Relaxed structures: amorphous SiO2/HfO2 with an oxide layer of 75% Ti and 25% B

Each slab has the added oxide between SiO2 below and HfO2 above. Learned potentials melted, quenched and relaxed it. DFT then relaxed only its middle, for up to 12 steps.

A slab (B2Hf24O111Si24Ti6), relaxed in r2SCAN:
167
Lattice="10.5 0 0 0 10.5 0 0 0 29" pbc="T T F"
O 3.003 5.303 5.346
O 2.218 7.992 5.38
O 0.328 6.162 5.58
O 0.389 10.054 5.617
O 3.007 0.001 5.909
O 3.948 2.685 5.9
Si 1.937 6.441 5.885
O 8.006 0.011 6.038
O 5.602 4.932 6.127
O 9.13 8.247 6.106
Si 1.809 9.397 6.142
Si 4.059 4.326 6.192
O 8.254 5.712 6.344
Si 9.46 9.825 6.4
Si 9.542 6.713 6.457
Si 3.913 1.186 6.619
O 5.473 0.71 6.775
Si 6.841 5.403 7.124
Si 6.946 0.243 7.281
O 2.064 6.485 7.51
O 3.537 4.511 7.673
O 1.465 8.93 7.705
O 6.519 6.773 7.947
O 9.767 10.467 7.89
O 10.076 6.903 7.984
O 3.166 1.264 8.064
O 7.665 1.368 8.232
O 7.048 4.171 8.179
O 6.835 9.361 8.151
Si 1.074 7.456 8.345
Si 9.141 1.09 8.907
Si 6.793 7.977 9.006
O 5.273 2.223 9.076
O 10.055 2.446 9.142
Si 3.678 4.65 9.288
Si 3.717 1.906 9.395
Si 6.237 3.489 9.377
O 3.002 3.274 9.831
O 5.224 4.699 9.753
O 5.405 8.15 9.918
O 1.094 7.353 9.958
O 8.045 7.716 10.033
O 2.982 5.821 10.09
O 8.965 0.285 10.3
O 0.603 4.683 10.282
O 3.422 0.823 10.519
O 7.195 2.989 10.542
Si 0.022 3.2 10.575
Si 1.509 5.974 10.747
O 6.529 9.965 11.161
O 1.034 2.249 11.435
Si 5.328 8.878 11.383
Si 8.463 7.495 11.618
Si 8.031 10.378 11.552
O 9.35 3.403 11.698
Si 3.881 0.889 12.049
Si 7.896 2.78 11.978
O 9.87 6.897 12.061
O 4.93 2.132 12.223
O 7.365 6.442 12.208
O 4.338 9.859 12.25
O 8.536 9.017 12.3
O 7.985 1.225 12.432
O 5.007 4.923 12.393
O 1.697 6.029 12.366
O 5.161 7.621 12.387
Si 5.867 6.247 12.804
Si 1.217 1.76 12.969
O 2.705 1.144 13.111
Si 5.365 3.486 13.055
O 6.996 3.522 13.082
O 0.163 0.559 13.321
Ti 0.397 6.452 13.589
O 1.083 2.913 14.1
O 9.74 5.143 14.108
O 5.944 6.09 14.428
O 0.398 8.268 14.354
O 4.708 3.3 14.518
Ti 10.332 10.008 14.725
O 3.783 8.41 14.833
O 6.812 1.441 14.949
O 6.122 8.877 14.944
O 8.895 2.543 15.01
Ti 10.206 3.688 15.019
B 4.824 9.274 15.043
O 1.423 6.192 15.345
Ti 5.212 1.815 15.463
O 4.545 0.035 15.593
O 8.787 0.179 15.621
B 8.072 1.557 15.638
Ti 6.518 7.229 15.676
Hf 2.107 8.12 15.736
O 1.313 10.166 15.743
O 8.15 6.726 16.129
O 10.258 4.181 16.87
O 7.854 1.84 17.07
O 5.41 2.032 17.232
O 2.776 6.926 17.306
O 5.795 7.023 17.372
O 6.638 4.499 17.511
O 3.041 9.313 17.454
O 10.197 9.257 17.503
O 10.313 1.328 17.608
O 2.974 1.379 17.602
O 3.411 4.394 17.584
Hf 1.47 5.385 17.562
Hf 8.572 5.389 17.616
O 10.28 6.535 17.69
O 6.598 9.762 17.674
Hf 8.561 0.016 17.776
Hf 1.38 0.078 17.907
Hf 4.685 0.053 17.86
Ti 4.997 5.201 18.108
Hf 6.788 2.695 18.767
O 1.375 3.807 18.938
Hf 3.227 2.762 19.023
O 8.558 3.828 19.017
Hf 6.571 8.11 19.042
Hf 10.21 2.658 19.055
Hf 3.058 7.921 19.073
Hf 10.137 7.955 19.072
O 8.2 6.543 19.272
O 8.395 9.046 19.283
O 4.783 9.063 19.317
O 5.066 3.816 19.352
O 1.377 9.083 19.367
O 4.868 1.269 19.498
O 8.337 1.279 19.464
O 1.503 6.464 19.471
O 4.762 6.469 19.49
O 1.404 1.329 19.577
O 6.621 2.421 21.15
O 3.124 7.668 21.137
O 6.628 7.671 21.136
O 10.131 7.668 21.134
O 3.124 2.42 21.153
O 10.122 2.422 21.15
O 3.127 5.138 21.336
O 6.626 5.141 21.329
O 10.126 5.14 21.334
O 3.126 10.393 21.341
O 6.624 10.394 21.345
O 10.127 10.394 21.338
Hf 1.376 1.009 21.632
Hf 4.875 1.01 21.637
Hf 8.376 1.01 21.634
Hf 1.377 6.255 21.617
Hf 4.876 6.257 21.615
Hf 8.376 6.259 21.615
Hf 3.126 3.673 22.735
Hf 6.625 3.676 22.73
Hf 10.124 3.674 22.732
Hf 3.125 8.916 22.725
Hf 6.626 8.919 22.726
Hf 10.128 8.917 22.722
O 1.371 2.375 23.107
O 4.877 2.378 23.11
O 8.373 2.38 23.106
O 8.373 4.824 23.149
O 1.376 7.619 23.093
O 4.879 7.625 23.088
O 8.379 7.626 23.088
O 1.376 4.818 23.15
O 4.877 4.822 23.151
O 1.376 10.062 23.154
O 4.872 10.065 23.159
O 8.379 10.066 23.155

A slab (B2Hf24O111Si24Ti6), relaxed in r2SCAN:
167
Lattice="10.5 0 0 0 10.5 0 0 0 29" pbc="T T F"
O 2.867 2.865 5.441
O 5.545 3.432 5.408
O 0.218 3.483 5.403
O 0.972 0.906 5.54
O 7.656 1.917 5.477
O 0.403 8.743 5.597
O 8.999 10.304 5.596
O 10.279 6.094 5.714
O 8.203 4.44 5.812
Si 1.363 2.436 5.93
Si 7.058 3.302 6.025
O 2.228 7.192 6.126
Si 0.024 10.211 6.118
Si 9.795 4.607 6.164
Si 7.805 0.562 6.341
Si 4.264 2.882 6.287
Si 0.621 7.326 6.337
O 6.435 10.212 6.337
O 4.045 9.175 6.587
O 4.459 1.349 6.816
Si 3.308 7.849 7.135
Si 5.028 10.358 7.12
O 4.31 6.599 7.425
O 4.238 3.925 7.545
O 1.403 2.57 7.552
O 6.815 3.069 7.596
O 10.083 4.404 7.775
O 0.079 10.281 7.755
O 8.265 0.832 7.886
O 0.199 7.421 7.921
O 2.075 5.135 7.956
Si 3.682 5.298 8.178
Si 1.043 3.939 8.351
O 2.537 8.238 8.524
O 5.268 10.115 8.699
Si 9.358 0.05 8.808
Si 6.792 3.438 9.137
Si 1.159 7.749 9.223
O 6.883 5.038 9.385
O 4.1 5.691 9.689
O 5.461 2.83 9.836
O 7.997 2.785 9.942
O 1.242 3.401 9.858
O 8.804 9.427 9.858
O 9.869 1.114 9.965
Si 4.505 10.001 10.126
O 3.301 0.621 10.197
O 0.665 8.9 10.245
O 1.379 6.552 10.308
O 4.069 8.459 10.489
Ti 2.334 2.145 10.73
Si 4.424 6.892 10.777
Si 6.892 5.527 10.95
Si 8.844 1.915 10.971
O 6.035 6.906 11.054
Si 9.849 9.205 11.148
O 5.664 10.31 11.188
Si 5.089 3.234 11.371
O 3.486 3.354 11.37
O 8.398 5.422 11.5
O 5.942 4.517 11.807
O 7.863 0.992 11.928
O 9.695 2.916 11.874
Si 1.807 6.362 11.889
O 3.438 6.376 11.97
O 9.105 8.115 12.073
Si 6.301 0.715 12.344
O 1.758 1.556 12.308
O 10.398 10.264 12.271
O 5.504 2.112 12.431
O 0.929 5.082 12.371
Ti 9.679 4.598 12.558
O 1.44 7.544 12.948
Si 1.012 0.459 13.22
O 5.856 0.036 13.741
Si 8.922 7.824 13.664
O 9.173 6.213 13.866
O 2.16 9.963 13.878
O 7.454 8.18 14.21
O 9.483 3.772 14.256
O 0.337 1.273 14.456
Hf 4.143 9.939 14.498
O 10.061 8.598 14.576
Ti 1.265 7.966 14.716
O 4.666 8.128 14.734
O 5.969 5.565 15.111
O 0.9 6.389 15.399
Ti 9.932 2.394 15.535
Hf 6.304 7.437 15.617
Hf 9.675 5.371 15.669
O 4.102 4.213 15.785
O 0.751 3.762 16
B 5.076 5.107 16.014
O 4.051 0.392 16.165
O 8.84 0.916 16.195
O 2.519 8.293 16.342
O 8.238 6.825 16.433
O 8.677 3.732 16.499
Hf 2.485 3.922 16.868
B 3.953 1.421 17.027
O 2.699 1.955 17.331
O 5.129 5.822 17.279
O 5.23 8.398 17.377
O 5.06 2.031 17.539
O 2.475 5.818 17.575
Ti 3.411 7.46 17.596
O 10.256 9.205 17.725
Ti 9.09 0.338 17.834
O 10.396 1.979 17.756
O 10.06 5.703 17.845
Hf 8.929 7.597 18.135
O 7.786 9.439 18.221
Hf 8.924 3.43 18.389
O 7.913 1.667 18.709
O 2.005 3.839 18.915
O 7.188 4.126 18.977
O 2.239 7.651 19.081
Hf 6.043 8.959 19.146
Hf 1.302 1.925 19.241
Hf 6.008 2.216 19.22
Hf 5.861 5.608 19.239
Hf 1.075 5.699 19.187
O 7.304 7.122 19.193
O 2.298 0.238 19.297
Hf 1.033 9.252 19.323
O 5.323 0.31 19.683
O 10.212 0.404 19.726
O 4.798 7.347 19.722
O 4.839 3.886 19.769
O 10.217 3.953 19.803
O 10.235 7.41 19.753
O 0.889 2.126 21.379
O 6.138 2.125 21.377
O 0.891 5.627 21.38
O 6.141 5.627 21.379
O 0.89 9.126 21.379
O 6.14 9.126 21.38
O 3.611 2.124 21.573
O 8.862 2.123 21.573
O 3.611 5.622 21.574
O 8.862 5.623 21.575
O 3.612 9.121 21.575
O 8.861 9.123 21.575
Hf 4.725 0.373 21.862
Hf 9.975 0.373 21.861
Hf 4.725 3.873 21.862
Hf 9.977 3.872 21.863
Hf 4.726 7.373 21.864
Hf 9.976 7.374 21.863
Hf 2.14 2.122 22.963
Hf 7.389 2.122 22.963
Hf 2.14 5.621 22.965
Hf 7.39 5.621 22.964
Hf 2.14 9.12 22.964
Hf 7.39 9.121 22.963
O 0.844 0.375 23.336
O 6.093 0.377 23.335
O 0.843 3.875 23.337
O 6.094 3.875 23.334
O 0.843 7.377 23.339
O 6.093 7.376 23.338
O 3.285 0.371 23.385
O 8.535 0.371 23.385
O 3.286 3.872 23.388
O 8.536 3.871 23.387
O 3.284 7.369 23.387
O 8.534 7.371 23.386

A slab (B2Hf24O111Si24Ti6), relaxed in r2SCAN:
167
Lattice="10.5 0 0 0 10.5 0 0 0 29" pbc="T T F"
O 1.528 5.65 5.4
O 10.086 7.745 5.499
O 4.692 8.739 5.541
O 2.846 0.21 5.649
O 2.357 2.89 5.601
O 7.409 8.107 5.588
O 0.362 1.265 5.675
O 3.949 4.829 6.025
O 2.122 8.178 6.019
Si 0.961 7.053 6.081
O 8.904 10.155 6.069
Si 1.901 1.433 6.163
Si 2.369 4.428 6.155
Si 8.849 8.543 6.22
Si 3.306 9.261 6.247
O 8.444 2.309 6.3
O 6.804 4.389 6.313
Si 5.981 8.136 6.351
Si 9.491 1.085 6.52
Si 5.364 5.053 6.794
O 5.612 6.641 6.834
Si 8.04 3.655 7.124
O 9.398 4.539 7.376
O 1.598 4.3 7.61
O 0.579 6.617 7.598
O 6.166 9.104 7.659
O 1.927 1.31 7.796
O 8.875 8.168 7.794
O 3.611 9.394 7.846
O 9.86 1.13 8.108
Si 0.256 5.11 8.114
O 5.057 4.369 8.225
O 7.438 3.297 8.601
Si 4.966 9.235 8.738
Si 0.757 1.27 8.912
Si 6.102 3.846 9.344
Si 8.881 8.168 9.394
O 5.149 0.033 9.656
O 0.102 5.199 9.693
O 4.798 7.896 9.66
O 1.015 2.663 9.762
O 10.436 8.115 9.778
O 8.117 6.881 9.993
O 0.868 0.151 10.085
O 8.168 9.41 10.15
O 5.442 2.729 10.276
O 6.383 5.064 10.354
O 2.345 7.655 10.687
Si 3.894 7.88 11.012
Si 7.558 5.844 11.094
Si 0.812 7.893 11.085
Si 1.649 2.932 11.244
Si 5.082 0.07 11.275
Si 10.326 5.166 11.282
O 3.175 3.5 11.356
O 9.361 0.806 11.501
O 8.766 4.876 11.542
Si 8.156 10.242 11.541
O 6.63 0.222 11.749
Si 4.61 2.813 11.667
O 4.149 9.317 11.699
Si 0.452 0.359 11.752
O 0.221 6.622 11.899
O 4.3 1.261 11.991
O 0.737 4.053 11.969
O 1.528 1.552 12.053
O 4.388 6.77 12.078
O 0.595 9.167 12.098
O 6.969 6.501 12.45
O 5.532 3.333 12.899
O 8.432 9.385 12.938
Si 5.595 6.986 13.127
O 5.815 8.566 13.493
O 0.21 0.328 13.609
Ti 10.067 9.131 14.086
O 9.208 2.666 14.202
O 6.76 0.692 14.538
Ti 5.919 2.378 14.466
Ti 7.038 9.422 14.459
O 5.221 6.354 14.577
O 0.753 7.91 14.713
O 8.709 5.013 14.765
O 8.438 8.038 14.932
O 4.276 2.013 15
O 1.918 2.22 14.969
B 9.213 3.752 15.003
B 3.03 1.489 15.226
Hf 0.092 1.568 15.267
O 6.603 3.463 15.736
O 9.731 10.136 15.68
O 2.925 0.241 15.787
Ti 8.469 6.453 15.847
Ti 5.03 7.287 16.135
O 3.235 7.868 16.064
O 6.13 8.884 16.119
O 9.931 3.488 16.183
Ti 1.423 7.326 16.331
O 10.065 6.538 16.715
O 6.803 6.499 16.774
O 1.777 5.695 17.157
O 0.679 0.966 17.333
Hf 6.352 4.41 17.439
O 4.627 5.802 17.429
Hf 3.14 9.792 17.468
O 4.633 3.251 17.631
O 1.23 8.724 17.555
O 4.944 0.395 17.703
O 8.124 0.43 17.696
O 8.325 4.999 17.749
Hf 9.944 9.846 17.718
Hf 10.375 4.694 17.841
O 1.415 3.38 17.872
Hf 3.087 4.4 18.146
O 4.538 8.43 18.109
O 8.586 8.369 18.101
Hf 6.56 9.545 18.122
O 6.706 2.873 18.875
Hf 1.226 1.818 19.145
Hf 4.842 1.808 19.102
O 9.854 2.934 19.124
Hf 8.178 6.66 19.133
Hf 8.292 1.724 19.248
O 2.78 0.269 19.252
Hf 4.879 6.853 19.282
O 6.422 5.515 19.534
O 6.565 8.05 19.493
O 10.033 0.291 19.595
O 3.081 2.809 19.551
O 9.934 5.742 19.587
O 6.503 0.392 19.709
O 3.24 5.647 19.67
O 1.252 1.512 21.295
O 4.753 1.511 21.297
O 8.255 1.513 21.296
O 1.255 6.76 21.294
O 4.754 6.761 21.292
O 8.253 6.763 21.294
O 1.257 4.235 21.491
O 4.755 4.234 21.491
O 8.255 4.236 21.49
O 1.26 9.486 21.492
O 4.756 9.484 21.492
O 8.255 9.486 21.491
Hf 3.008 0.099 21.782
Hf 6.506 0.1 21.781
Hf 10.007 0.099 21.779
Hf 3.006 5.349 21.779
Hf 6.506 5.35 21.778
Hf 10.006 5.349 21.777
Hf 1.256 2.763 22.88
Hf 4.756 2.764 22.881
Hf 8.256 2.764 22.88
Hf 1.257 8.013 22.879
Hf 4.755 8.012 22.879
Hf 8.255 8.014 22.878
O 3.008 6.721 23.248
O 6.504 6.72 23.249
O 10.005 6.718 23.249
O 3.004 1.471 23.251
O 6.505 1.471 23.251
O 10.006 1.467 23.252
O 3.006 3.912 23.308
O 6.506 3.912 23.306
O 10.006 3.909 23.302
O 3.006 9.161 23.311
O 6.505 9.161 23.307
O 10.006 9.158 23.302

A slab (B2Hf24O111Si24Ti6), relaxed in r2SCAN:
167
Lattice="10.5 0 0 0 10.5 0 0 0 29" pbc="T T F"
O 2.196 9.582 5.279
O 3.457 1.497 5.419
O 4.907 9.695 5.438
O 2.229 6.995 5.564
O 3.56 4.339 5.662
O 10.252 8.343 5.795
Si 3.481 10.419 5.85
Si 1.383 8.343 5.998
O 7.583 8.795 6.049
Si 3.714 2.834 6.348
Si 2.72 5.62 6.328
Si 6.082 9.27 6.514
O 9.355 0.16 6.635
O 10.402 2.577 6.559
O 1.267 4.969 6.649
Si 9.071 9.065 6.705
O 5.261 2.635 6.869
O 6.335 0.138 7.33
Si 0.986 3.529 7.323
Si 9.438 1.567 7.415
O 2.467 2.821 7.445
O 5.471 8.047 7.378
O 3.37 10.364 7.49
O 7.912 2.169 7.568
O 3.667 6.087 7.575
O 1.453 8.596 7.604
Si 6.341 1.71 7.685
O 9.073 8.654 8.294
Si 4.519 7.212 8.387
Si 2.511 9.425 8.508
O 0.241 3.894 8.696
O 10.253 1.353 8.809
O 9.43 6.233 9.035
O 3.45 8.221 9.098
O 6.048 1.68 9.283
O 5.288 6.364 9.486
Si 8.895 7.693 9.564
O 1.757 10.273 9.636
Si 9.976 4.845 9.731
O 4.357 3.566 9.812
Si 0.825 1.059 9.967
O 7.333 7.778 9.991
O 1.838 2.293 10.266
O 8.786 3.921 10.324
Si 5.45 2.522 10.497
Si 6.25 6.798 10.685
Si 3.181 2.989 10.82
O 9.664 8.2 10.92
O 0.443 5.189 10.973
O 10.42 0.79 11.272
O 7.052 5.563 11.26
O 4.252 1.883 11.458
O 6.628 3.019 11.484
Si 7.765 4.171 11.558
O 2.8 4.257 11.732
O 5.359 7.37 11.897
Si 1.422 4.945 12.22
Si 9.212 8.466 12.464
O 7.766 9.194 12.525
Si 10.479 0.603 12.855
O 8.536 4.325 12.966
O 1.592 6.334 12.98
O 10.241 9.514 13.213
O 0.913 3.816 13.336
O 9.138 7.087 13.303
O 1.415 1.115 13.387
B 6.766 9.434 13.431
Si 5.336 7.147 13.511
O 9.276 1.417 13.58
O 6.403 0.218 13.697
O 6.133 5.825 14.027
O 3.842 7.043 14.098
O 6.098 8.459 14.085
Ti 9.048 5.565 14.265
O 3.727 1.316 14.629
O 7.036 2.629 14.677
Ti 2.248 6.468 14.743
Si 2.159 1.045 14.843
Ti 5.592 1.408 14.752
Si 8.573 2.166 14.834
Ti 0.806 3.847 15.117
O 0.231 5.623 15.06
O 9.452 3.469 15.298
O 1.538 10.198 15.482
O 2.538 4.752 15.689
O 8.105 5.892 15.814
O 1.556 2.221 15.873
Ti 6.096 5.58 15.88
O 8.808 1.137 16.122
O 1.809 7.525 16.057
O 4.849 4.261 16.275
O 8.997 8.485 16.324
Hf 10.244 9.968 16.284
O 5.287 7.048 16.364
O 5.778 1.029 16.453
B 3.536 4.589 16.763
Hf 8.522 6.957 17.541
O 3.432 5.764 17.683
O 3.293 3.433 17.774
O 6.742 5.715 17.788
O 0.066 0.846 17.878
O 10.442 6.298 17.918
O 0.504 8.944 17.858
O 3.386 0.876 17.982
Hf 5.106 2.033 18.037
O 7.022 2.994 18.007
O 0.034 3.426 17.997
Hf 8.872 2.17 18.099
Hf 1.776 7.309 18.08
O 6.897 8.209 18.131
O 3.634 8.344 18.14
Hf 1.722 2.03 18.287
Ti 5.246 7.221 18.273
O 8.516 0.544 19.192
O 5.5 0.512 19.277
Hf 6.939 4.55 19.445
Hf 3.522 9.885 19.444
Hf 3.432 4.699 19.519
Hf 10.413 4.862 19.454
O 8.584 5.785 19.46
Hf 7.05 9.642 19.526
Hf 0.031 9.927 19.522
O 1.749 5.85 19.637
O 5.163 5.885 19.658
O 1.721 0.599 19.775
O 5.135 3.29 19.833
O 1.832 3.279 19.933
O 8.775 3.29 19.907
O 1.753 8.559 19.928
O 8.86 8.625 19.939
O 5.246 8.57 19.978
O 0.004 4.46 21.6
O 3.503 4.459 21.602
O 7.006 4.46 21.601
O 0.004 9.708 21.582
O 3.501 9.707 21.582
O 7.003 9.708 21.584
O 0.006 1.937 21.791
O 3.508 1.934 21.791
O 7.008 1.936 21.792
O 0.004 7.182 21.783
O 3.506 7.182 21.785
O 7.005 7.181 21.784
Hf 1.757 3.051 22.087
Hf 5.257 3.051 22.088
Hf 8.756 3.052 22.087
Hf 1.755 8.299 22.067
Hf 5.256 8.299 22.067
Hf 8.756 8.297 22.067
Hf 0.006 0.462 23.17
Hf 3.506 0.46 23.17
Hf 7.007 0.462 23.171
Hf 0.005 5.718 23.18
Hf 3.505 5.719 23.181
Hf 7.005 5.718 23.181
O 1.757 9.673 23.535
O 5.254 9.673 23.534
O 8.758 9.671 23.535
O 1.757 1.612 23.607
O 5.258 1.611 23.609
O 8.757 1.611 23.609
O 1.753 4.426 23.556
O 5.255 4.427 23.555
O 8.754 4.426 23.556
O 1.754 6.868 23.6
O 5.255 6.869 23.602
O 8.755 6.868 23.602

A slab (B2Hf24O111Si24Ti6), relaxed in r2SCAN:
167
Lattice="10.5 0 0 0 10.5 0 0 0 29" pbc="T T F"
O 2.8 1.732 5.248
O 3.78 4.45 5.342
O 2.109 9.531 5.481
O 5.702 6.305 5.597
O 2.849 6.98 5.674
Si 3.501 2.99 6.031
Si 4.111 5.93 5.992
O 8.087 7.658 6.067
Si 2.239 0.499 6.179
Si 1.842 8.138 6.323
O 0.204 7.961 6.379
O 4.866 2.257 6.521
O 8.111 5.045 6.47
Si 7.133 6.383 6.469
O 0.777 1.049 6.606
O 9.102 10.183 6.584
Si 9.228 8.556 6.837
O 8.94 2.442 6.894
Si 9.775 1.052 7.193
O 2.535 3.349 7.295
O 3.264 0.193 7.46
Si 8.142 3.76 7.495
O 4.159 5.885 7.616
O 6.579 3.515 7.772
O 2.259 8.384 7.891
Si 5.511 2.351 7.995
O 6.653 6.576 8.011
O 4.837 8.443 8.025
O 8.918 8.432 8.427
Si 3.508 9.333 8.354
Si 5.133 6.892 8.46
O 6.283 1.079 8.641
O 9.939 0.973 8.813
Si 2.794 3.078 8.865
O 8.663 4.085 9.005
O 4.367 2.756 9.064
O 1.913 1.783 9.236
O 2.45 4.289 9.847
O 3.446 9.917 9.833
Si 0.502 1.517 9.965
O 4.808 6.495 9.971
Si 8.584 8.76 9.998
Si 6.874 0.928 10.153
O 7.969 10.253 10.193
O 10.476 2.958 10.437
Si 7.849 3.875 10.411
O 7.325 7.861 10.535
O 7.603 2.281 10.64
O 6.361 4.495 10.587
O 9.803 8.481 11.046
O 5.582 0.619 11.091
Si 5.243 5.495 11.171
Si 4.282 10.141 11.19
O 0.86 0.709 11.351
O 4.865 8.664 11.429
Si 2.513 4.176 11.47
O 8.827 4.553 11.53
Si 6.277 7.974 11.746
Si 10.284 3.863 11.753
O 1.089 4.841 11.935
O 3.93 4.863 11.869
O 2.532 2.657 12.036
O 3.271 0.16 12.327
O 5.982 6.46 12.255
Si 1.979 1.175 12.504
Si 10.039 8.39 12.691
O 10.191 2.866 13.008
O 6.71 8.84 13.077
O 1.084 8.306 13.183
O 9.206 7.101 13.301
O 9.288 9.743 13.295
O 1.566 1.149 14.057
O 4.276 8.027 14.249
O 7.739 1.558 14.441
Si 5.829 8.298 14.42
Ti 7.97 10.321 14.379
Ti 8.319 6.169 14.615
Ti 10.043 3.337 14.741
O 8.414 4.228 14.676
Hf 2.33 8.416 14.783
O 0.736 4.634 14.942
O 6.751 7.074 14.88
O 3.807 5.141 15.053
O 6.223 9.636 15.291
Ti 6.87 3.03 15.523
O 6.023 4.617 15.535
O 0.732 9.538 15.621
O 3.277 10.111 15.581
O 5.404 1.965 15.744
B 4.945 5.42 15.766
Ti 2.32 4.602 15.92
O 8.937 10.149 15.968
Hf 1.749 0.958 16.12
O 10.156 2.119 16.11
O 9.069 6.56 16.104
O 1.955 7.003 16.119
O 2.412 2.839 16.161
B 10.069 9.389 16.304
Hf 5.07 0.287 16.591
O 4.984 6.41 16.73
O 7.618 2.93 17.179
O 9.937 8.6 17.398
Hf 8.964 1.298 17.628
O 6.98 0.417 17.667
O 2.944 5.066 17.663
O 0.386 0.486 17.771
O 3.484 0.724 17.776
O 0.171 5.271 17.84
O 7.183 5.544 17.967
Hf 1.687 6.709 18.139
Hf 9.04 6.693 18.124
Ti 5.797 6.876 18.289
O 5.16 8.817 18.316
O 2.25 8.573 18.628
O 7.466 7.868 18.781
O 9.155 2.759 19.111
Hf 7.315 3.944 19.114
O 5.423 3.369 19.188
Hf 0.318 9.498 19.244
O 1.926 3.013 19.349
O 0.054 7.46 19.295
Hf 6.931 9.734 19.279
Hf 3.562 9.958 19.305
Hf 0.248 4.032 19.438
Hf 3.561 4.123 19.36
O 8.89 10.489 19.518
O 5.064 5.992 19.675
O 8.896 5.33 19.818
O 1.815 0.209 19.946
O 5.353 0.31 19.924
O 1.94 5.572 19.886
O 0.115 4.337 21.48
O 3.616 4.336 21.477
O 7.116 4.335 21.479
O 0.115 9.587 21.477
O 3.616 9.585 21.477
O 7.115 9.586 21.478
O 0.116 1.613 21.674
O 3.616 1.612 21.673
O 7.117 1.613 21.675
O 0.117 6.865 21.671
O 3.616 6.863 21.675
O 7.117 6.862 21.674
Hf 1.865 0.5 21.959
Hf 5.366 0.5 21.962
Hf 8.865 0.501 21.962
Hf 8.867 5.75 21.962
Hf 1.865 5.751 21.962
Hf 5.366 5.75 21.962
Hf 0.116 3.086 23.063
Hf 3.616 3.086 23.061
Hf 7.116 3.087 23.063
Hf 0.116 8.335 23.06
Hf 3.616 8.336 23.062
Hf 7.118 8.335 23.062
O 1.869 4.381 23.434
O 5.362 4.381 23.435
O 8.863 4.382 23.437
O 1.864 9.631 23.433
O 5.365 9.63 23.435
O 8.865 9.63 23.435
O 1.865 1.94 23.485
O 5.366 1.94 23.486
O 8.867 1.942 23.487
O 1.865 7.19 23.487
O 5.367 7.19 23.487
O 8.869 7.19 23.487
